Relaxed structures from a DFT study of an O vacancy near the interface of HfO2/SiO2 on Si(001)

They can include metastable forms and reference structures, such as a clean host or a free molecule. Learned potentials proposed many of the starting structures, and made any amorphous part.

A periodic cell (H8Hf66O259Si244), relaxed in HSE06:
577
Lattice="10.8885 10.8885 0 -10.8885 10.8885 0 1.0762 -0.3654 37.9438" pbc="T T T"
O -2.553 8.105 0.212
O -8.023 13.608 0.159
O 2.866 13.608 0.159
O -2.554 18.993 0.215
Si -1.413 9.261 0.263
Si -6.847 14.732 0.29
Si 4.042 14.733 0.289
Si -1.414 20.148 0.265
Si 1.605 1.723 0.424
Si 2.018 7.05 0.372
Si -6.77 9.387 0.435
Si 4.119 9.384 0.437
Si 1.607 12.611 0.424
Si 2.019 17.94 0.371
Si -3.674 6.969 0.499
Si -3.675 17.856 0.502
Si -1.698 3.57 0.624
Si -3.373 12.679 0.582
Si 7.518 12.68 0.579
Si -1.7 14.458 0.626
Si 0.258 8.145 1.548
Si 0.258 19.033 1.549
Si -8.048 10.94 1.63
Si 2.841 10.938 1.629
Si 3.038 5.457 1.719
Si -2.393 10.899 1.717
Si 8.495 10.9 1.717
Si -5.205 13.666 1.668
Si 5.685 13.666 1.664
Si 3.038 16.346 1.716
Si -2.566 5.383 1.806
Si -5.239 8.19 1.753
Si 5.649 8.188 1.758
Si -2.567 16.27 1.81
Si 0.115 2.759 1.861
Si 0.114 13.647 1.861
Si -1.088 6.792 2.999
Si -9.348 9.531 3.004
Si 1.54 9.53 3.005
Si -6.605 12.264 2.987
Si 4.285 12.265 2.984
Si -1.087 17.68 3
Si 1.574 4.155 3.073
Si -6.535 6.796 3.128
Si 4.353 6.794 3.133
Si -3.84 9.568 3.052
Si 7.049 9.569 3.054
Si 1.574 15.045 3.07
Si -1.092 1.288 3.195
Si -3.952 4.105 3.162
Si -1.092 12.176 3.196
Si -3.953 14.993 3.167
Si -2.525 2.707 4.439
Si 0.227 5.488 4.444
Si -7.962 8.188 4.389
Si -2.468 8.162 4.375
Si 2.925 8.188 4.392
Si -5.243 10.913 4.39
Si 5.645 10.915 4.389
Si -7.946 13.627 4.386
Si -2.525 13.593 4.442
Si 2.944 13.628 4.381
Si 0.229 16.376 4.443
Si -2.466 19.052 4.376
Si -5.232 5.466 4.539
Si -10.618 10.835 4.501
Si 0.27 10.834 4.501
Si -5.233 16.353 4.547
Si -1.142 4.091 5.776
Si 4.265 4.077 5.816
Si -3.817 6.834 5.807
Si 1.581 6.843 5.786
Si -6.587 9.54 5.765
Si -1.138 9.495 5.801
Si 4.301 9.544 5.764
Si -3.891 12.249 5.786
Si -9.268 12.258 5.795
Si 1.622 12.26 5.79
Si 6.997 12.252 5.784
Si -1.139 14.979 5.776
Si 4.267 14.969 5.807
Si -3.814 17.724 5.81
Si 1.584 17.732 5.784
Si -1.136 20.384 5.802
Si 0.227 2.73 7.137
Si 2.921 5.473 7.145
Si -5.211 8.19 7.143
Si 5.679 8.196 7.142
Si -2.51 10.883 7.121
Si 8.379 10.888 7.118
Si 0.233 13.618 7.136
Si 5.654 13.621 7.144
Si 2.928 16.361 7.14
Si -2.482 5.449 7.169
Si 0.221 8.158 7.173
Si -7.919 10.904 7.166
Si 2.97 10.91 7.164
Si -5.234 13.612 7.15
Si -2.475 16.338 7.169
Si 0.226 19.046 7.17
Si -1.158 1.365 8.481
Si -3.874 4.085 8.506
Si 1.57 4.117 8.501
Si -6.575 6.808 8.498
Si -1.132 6.807 8.545
Si 4.312 6.813 8.492
Si -9.297 9.527 8.505
Si -3.845 9.544 8.511
Si 1.589 9.532 8.5
Si 7.044 9.554 8.509
Si -6.556 12.259 8.536
Si -1.153 12.251 8.476
Si 4.332 12.273 8.53
Si -3.869 14.971 8.5
Si 1.582 15.005 8.497
Si -1.121 17.695 8.544
Si 2.969 2.784 9.84
Si 0.19 10.873 9.831
Si 11.075 10.87 9.828
Si 2.978 13.681 9.848
Si -2.525 2.713 9.864
Si -5.223 5.449 9.875
Si 0.217 5.445 9.902
Si 5.667 5.448 9.861
Si -7.915 8.179 9.869
Si -2.508 8.176 9.892
Si 2.973 8.188 9.859
Si 8.386 8.18 9.88
Si -5.177 10.901 9.888
Si 5.715 10.925 9.88
Si -2.517 13.598 9.857
Si 0.238 16.333 9.898
Si 1.579 1.379 11.074
Si 1.586 12.272 11.075
Si -1.2 4.09 11.218
Si -3.886 6.816 11.241
Si 1.606 6.828 11.217
Si 7.008 6.818 11.217
Si -6.511 9.516 11.224
Si 4.376 9.543 11.201
Si -1.177 14.973 11.2
Si 1.617 17.709 11.238
Si 4.335 4.107 11.27
Si -1.161 9.544 11.266
Si 9.725 9.543 11.265
Si -3.838 12.249 11.289
Si 7.043 12.264 11.307
Si 4.339 15.001 11.293
Si 0.191 2.655 12.433
Si -7.904 10.971 12.402
Si 2.994 10.987 12.408
Si 0.206 13.548 12.439
Si -2.553 5.464 12.611
Si 2.984 5.521 12.601
Si 0.25 8.187 12.577
Si 5.704 8.186 12.628
Si -2.531 16.352 12.57
Si 3 16.413 12.643
Si 0.239 19.067 12.579
Si -5.188 8.16 12.679
Si -2.53 10.859 12.7
Si 8.353 10.856 12.698
Si -5.192 13.62 12.656
Si 5.701 13.641 12.695
Si 1.552 4.045 13.701
Si -9.204 9.609 13.747
Si 1.695 9.623 13.749
Si 1.559 14.934 13.723
Si -1.125 6.825 13.919
Si -6.59 12.201 13.922
Si -1.068 12.217 13.928
Si 4.297 12.216 13.944
Si 9.802 12.22 13.93
Si -1.141 17.708 13.922
Si 4.273 6.929 14.039
Si -3.855 15.012 14.021
Si -3.886 4.151 14.107
Si -6.605 6.901 14.136
Si 7.027 9.483 14.146
Si -3.855 9.494 14.157
Si 2.643 2.518 15.057
Si 0.071 5.185 15.06
Si 2.658 13.433 15.104
Si 0.064 16.078 15.063
Si 0.578 0.193 15.162
Si -2.144 2.978 15.195
Si -7.595 8.784 15.226
Si 3.311 8.787 15.211
Si -5.771 10.409 15.234
Si 5.126 10.41 15.229
Si 0.602 11.099 15.175
Si -2.136 13.861 15.181
Si 5.872 5.772 15.3
Si -5.008 5.799 15.5
Si 8.259 7.846 15.457
Si -2.588 7.877 15.453
O 1.582 1.401 15.599
O 1.595 12.311 15.637
O -1.021 4.091 15.664
O -1.029 14.982 15.662
O -3.762 6.805 15.774
O 7.079 6.768 15.757
H 0.863 5.809 16.141
H 0.845 16.707 16.15
O 3.082 3.326 16.395
O 3.109 14.264 16.432
O -2.676 13.084 16.513
O 8.203 13.097 16.531
O 0.356 10.259 16.564
H -5.495 10.846 16.632
H 5.409 10.826 16.632
O 0.331 21.149 16.563
O 5.133 5.412 16.706
O 2.54 8.674 16.685
O 2.506 19.553 16.691
O -1.896 8.126 16.929
O -1.959 18.986 16.943
O 5.288 16.488 17.019
Si 1.337 9.383 17.532
Si 1.299 20.261 17.534
Si 2.628 3.387 17.943
O -4.351 14.481 17.876
O -0.807 5.931 17.985
Si -2.983 13.628 18.003
Si 7.929 13.63 18.031
Si 2.655 14.326 17.987
O 6.606 14.554 17.957
O -0.824 16.82 17.994
O 1.126 4.019 18.081
O 1.131 14.928 18.107
Si -5.538 15.548 18.108
Si -1.036 7.524 18.173
O 0.401 8.261 18.225
Si -1.085 18.406 18.191
O 0.347 19.154 18.223
Si 5.44 15.605 18.388
O -1.576 3.463 18.504
O -1.61 14.371 18.486
O 3.876 4.191 18.619
Si -0.328 4.518 18.647
O -8.21 12.794 18.556
O 2.707 12.835 18.584
O -8.905 10.267 18.692
O 2.009 10.299 18.681
O 3.892 15.131 18.697
Si -0.346 15.408 18.653
O -3.42 12.429 18.97
O 7.469 12.42 18.973
O 5.951 5.591 19.287
Si -8.818 11.66 19.513
Si 2.089 11.686 19.517
O -1.838 7.77 19.588
O -1.871 18.643 19.618
O 0.563 1.271 19.875
O 0.578 12.179 19.876
O -4.226 10.097 19.951
O 6.649 10.089 19.956
O -0.142 4.765 20.219
Si -3.349 11.449 20.237
Si 7.529 11.437 20.241
O -0.166 15.65 20.227
O 9.122 11.135 20.416
O -1.753 11.162 20.417
Si -4.593 5.13 20.609
Si -4.522 16.092 20.804
O -7.955 11.496 20.859
O 2.94 11.503 20.868
Si -0.509 1.026 21.03
O -3.114 4.567 21.002
Si -0.494 11.939 21.035
O -3.085 15.432 21.086
O -4.607 6.661 21.216
Si -1.71 7.983 21.188
Hf -4.938 8.802 21.241
Si -1.712 18.884 21.216
Hf 5.975 8.812 21.282
O -5.636 15.074 21.428
O 5.248 15.051 21.443
O 6.354 6.674 21.505
O -0.597 8.968 21.644
O -3.806 12.093 21.636
O 7.075 12.087 21.637
O -0.556 19.845 21.614
O 3.213 5.78 21.657
O 3.225 16.662 21.658
Hf -1.223 4.453 21.775
Hf -1.193 15.368 21.821
O -0.89 2.41 21.861
O 4.131 8.243 21.863
O -6.782 8.255 21.858
O -0.866 13.316 21.882
O -1.589 6.565 22.017
O -3.095 8.502 21.974
O 7.828 8.57 22.025
O 1.529 7.738 22.125
O -1.597 17.474 22.067
O 1.523 18.601 22.146
O 2.831 3.168 22.161
Si 3.86 4.394 22.183
O 2.816 14.055 22.18
Si 3.858 15.272 22.193
O 0.14 0.288 22.319
O 0.158 11.188 22.316
Si 2.987 7.213 22.353
Si 2.986 18.091 22.356
O -5.5 10.272 22.55
O 5.398 10.265 22.571
Hf -7.769 11.946 22.77
Hf 3.115 11.944 22.783
O 0.346 4.796 23.115
Hf 0.673 9.259 23.121
Hf 0.676 20.137 23.124
Hf -3.364 6.605 23.21
O 0.363 15.706 23.153
O -8.317 9.976 23.27
O 2.577 9.974 23.278
Hf -3.336 17.537 23.324
Hf -4.334 11.741 23.512
Hf 6.558 11.741 23.521
O -6.013 12.844 23.559
O 4.873 12.839 23.57
O 1.559 1.837 23.702
O 1.563 12.723 23.73
O 3.812 4.624 23.837
O -4.457 5.013 23.8
O 3.808 15.509 23.846
O -4.443 15.911 23.822
Hf -0.476 1.558 23.927
O -2.073 4.846 23.872
O -5.041 7.595 23.933
Hf -0.473 12.451 23.936
O -2.059 15.769 23.943
O 3.312 7.233 24.027
O 5.851 7.617 24.044
O -2.505 12.888 23.995
O 8.382 12.876 23.993
O 3.323 18.116 24.028
Hf -6.471 9.204 24.087
Hf 4.419 9.204 24.118
Hf 1.811 3.848 24.153
Hf 1.819 14.733 24.179
O 0.519 7.844 24.638
Hf -0.511 6.04 24.666
O -2.247 7.395 24.701
O -0.273 10.63 24.719
O 10.617 10.632 24.723
Hf -0.489 16.935 24.729
O 0.549 18.731 24.656
O -2.188 18.342 24.782
O -4.696 10.149 24.873
O 6.196 10.165 24.893
Hf 5.014 5.929 24.985
O -7.2 11.24 25.048
Hf -3.415 14.507 25.006
Hf 7.473 14.504 24.992
Hf 5.02 16.826 24.968
O 3.691 11.237 25.061
O 0.089 3.072 25.243
O 0.089 13.963 25.259
O 1.33 5.502 25.415
O -4.34 12.567 25.515
O 6.554 12.579 25.522
O 1.349 16.387 25.456
Hf -6.378 13.09 25.696
Hf 4.517 13.091 25.707
O 2.686 3.024 25.872
O 2.692 13.906 25.894
O -5.331 14.906 25.923
O 5.564 14.914 25.915
Hf 2.114 7.324 25.987
O -7.197 8.787 25.997
O 3.677 8.781 26.012
Hf 2.138 18.218 25.999
O -4.24 6.298 26.314
O 6.67 6.279 26.328
O -1.145 6.012 26.549
O 3.712 6.035 26.491
O -2.304 9.762 26.476
O 8.592 9.78 26.517
O 3.734 16.926 26.493
O -1.13 16.893 26.605
Hf -2.617 7.578 26.725
Hf -4.082 10.652 26.732
O 1.442 0.785 26.847
Hf 8.277 7.591 26.781
Hf -0.388 10.431 26.774
Hf 10.511 10.445 26.779
Hf 6.807 10.655 26.75
O -2.926 3.771 26.888
O 1.257 9.131 26.854
Hf -7.885 10.478 26.894
Hf 2.997 10.478 26.9
O 1.432 11.667 26.851
O -2.931 14.647 26.904
O 1.261 20.021 26.861
O -0.984 12.346 27.039
O 9.914 12.359 27.043
Hf 0.917 2.723 27.142
Hf 0.914 13.605 27.158
O -6.222 11.797 27.336
O 4.672 11.793 27.342
O -4.407 8.841 27.552
O 6.489 8.834 27.559
Hf -4.406 4.93 27.874
Hf -4.401 15.814 27.894
O 1.899 6.901 28.045
O -0.93 7.941 27.974
O -0.936 18.827 28.019
O 1.928 17.804 28.057
O -0.524 3.937 28.178
O -3.652 12.03 28.169
O 7.241 12.044 28.174
O -0.529 14.807 28.199
O 2.222 3.793 28.306
O 2.214 14.686 28.318
Hf -2.042 13.39 28.372
Hf 8.851 13.407 28.369
O 4.888 14.572 28.449
Hf 3.35 5.481 28.479
O -2.884 6.19 28.508
O -6.001 14.578 28.467
Hf 3.356 16.368 28.481
O -2.888 17.068 28.547
Hf -0.952 5.882 28.707
Hf -0.955 16.753 28.744
O -5.691 6.407 28.835
O 5.189 6.411 28.833
O -8.13 9.725 28.858
O 2.752 9.719 28.861
O -0.294 10.332 28.857
O 10.607 10.337 28.858
Hf 0.807 8.522 28.958
Hf 0.813 19.407 28.966
Hf -5.315 12.771 29.197
Hf 5.575 12.779 29.196
O 0.902 1.884 29.354
Hf -5.133 8.345 29.382
Hf 5.749 8.345 29.388
O 0.907 12.762 29.355
O -3.611 14.359 29.405
O 7.277 14.374 29.398
O -5.505 10.5 29.646
O 5.38 10.494 29.642
O -7.18 12.406 29.894
O 3.71 12.405 29.894
O 0.138 6.956 30.091
O 0.162 17.83 30.103
Hf 2.339 2.985 30.193
Hf 2.34 13.87 30.2
O -1.641 12.761 30.258
O 9.246 12.768 30.252
O 2.867 5.121 30.364
O -3.527 8.228 30.374
O 7.358 8.229 30.377
O 2.887 16.002 30.369
Hf -7.303 10.375 30.515
Hf 3.582 10.374 30.515
Hf -0.015 11.38 30.573
Hf 10.875 11.385 30.571
O -1.359 4.646 30.756
O -1.36 15.537 30.766
O -6.486 8.495 30.889
O 4.397 8.495 30.893
O 0.894 9.367 30.868
O 0.894 20.254 30.871
O -5.046 13.381 31.242
O 5.84 13.39 31.238
Hf -2.976 14.135 31.394
Hf 7.913 14.141 31.388
O 1.925 0.854 31.602
O 1.927 11.744 31.603
O 1.056 3.693 31.663
O 1.056 14.586 31.663
Si -3.185 8.42 31.939
Si 7.705 8.42 31.94
O 3.508 3.405 32.049
Si -0.314 4.5 31.967
Si -0.313 15.39 31.977
O -3.822 4.929 32.094
Hf 0.262 7.874 32.131
O 3.503 14.286 32.059
O -3.824 15.814 32.096
Hf 0.266 18.761 32.134
O -1.725 7.86 32.191
O -1.722 18.748 32.185
O 2.393 7.223 32.253
O -3.43 9.963 32.327
O 7.46 9.963 32.326
O -1.017 10.99 32.272
O 9.87 10.997 32.268
O 2.395 18.11 32.253
Hf 2.509 5.197 32.454
Si -6.072 13.492 32.51
Si 4.818 13.491 32.51
Hf 2.512 16.086 32.456
O 0.348 5.823 32.598
O -3.073 12.607 32.634
O 7.812 12.61 32.627
O 0.348 16.711 32.612
O -7.689 9.848 32.692
O 3.197 9.849 32.693
O -4.384 7.599 32.76
O 6.508 7.598 32.761
Si -2.482 11.146 32.929
Si 8.406 11.15 32.925
O -6.659 12.018 32.877
O 4.235 12.014 32.875
O 4.73 16.852 32.95
O 4.73 5.966 32.951
Hf -6.835 7.965 32.954
Hf 4.05 7.964 32.958
Si -8.164 11.368 32.99
Si 2.727 11.37 32.99
O -1.106 3.6 33.093
Si 6.378 5.95 33.103
Si -4.511 5.95 33.102
O -1.104 14.486 33.099
O 0.289 8.71 33.928
O -5.47 14.193 33.852
O 5.421 14.192 33.852
O 0.288 19.601 33.93
O 1.912 0.785 34.315
O 1.915 11.676 34.315
O 2.435 5.223 34.415
O 2.441 16.111 34.416
O -3.703 5.851 34.516
O 8.266 10.97 34.548
O -3.702 16.737 34.517
O -2.623 10.965 34.552
Si -0.898 3.442 34.749
O 3.412 7.636 34.814
Si -0.897 14.328 34.755
O 3.416 18.526 34.812
O 0.623 2.883 35.104
O 0.625 13.772 35.108
O 3.484 2.523 35.344
O -1.26 4.911 35.304
O -1.63 7.462 35.255
O -2.088 13.394 35.274
O 3.486 13.412 35.344
O 8.798 13.399 35.269
O -1.262 15.796 35.309
O -1.629 18.347 35.256
Si 2.445 6.471 35.438
Si -0.137 8.137 35.365
Si -5.78 13.674 35.381
Si 5.11 13.674 35.381
Si 2.449 17.361 35.437
Si -0.136 19.025 35.366
Si 1.954 1.945 35.458
Si -2.408 6.062 35.486
O -4.684 12.459 35.52
O 6.206 12.46 35.522
Si 1.957 12.834 35.459
Si -2.408 16.949 35.489
Si -3.072 12.134 35.57
Si 7.818 12.137 35.568
O 0.938 6.991 35.73
O 0.942 17.88 35.728
O -0.085 9.214 36.611
O -5.454 14.673 36.629
O 5.435 14.675 36.629
O -0.085 20.101 36.613
O 1.876 1.248 36.918
O 2.874 5.911 36.903
O 1.878 12.135 36.918
O 2.877 16.801 36.902
O -3.028 6.002 36.985
O -3.029 16.891 36.987
O -2.74 11.682 37.075
O 8.154 11.684 37.071
H -0.145 3.63 37.238
H -5.046 9.597 37.17
H 5.845 9.593 37.173
H -0.148 14.52 37.24
O -6.777 7.892 37.903
O 4.113 7.889 37.903
